Relaxed crystal structures

Mg3PoSe2 (Imm2), relaxed in r2SCAN+rVV10:
{"group": "Imm2", "cell": {"a": 4.356, "b": 13.086, "c": 6.123}, "sites": [["Po", "2a", 0, 0, 0], ["Se", "4d", 0, 0.33, 0.9926], ["Mg", "4d", 0, 0.18, 0.2636], ["Mg", "2b", 0, 0.5, 0.206]]}

Mg3PoSe2 (I-4m2), relaxed in r2SCAN+rVV10:
{"group": "I-4m2", "cell": {"a": 4.369, "c": 18.322}, "sites": [["Po", "2a", 0, 0, 0], ["Se", "4e", 0, 0, 0.3259], ["Mg", "4f", 0, 0.5, 0.0973], ["Mg", "2d", 0, 0.5, 0.75]]}

Mg3PoSe2 (Cc), relaxed in r2SCAN+rVV10:
{"group": "Cc", "cell": {"a": 7.529, "b": 13.074, "c": 7.506, "beta": 109.15}, "sites": [["Po", "4a", 0, 0.0861, 0], ["Se", "4a", -0.002, 0.4174, -0.0047], ["Se", "4a", 0.0004, 0.7439, -0.0058], ["Mg", "4a", 0.3998, 0.0817, 0.131], ["Mg", "4a", 0.3576, 0.401, 0.1027], ["Mg", "4a", 0.3636, 0.7644, 0.1284]]}
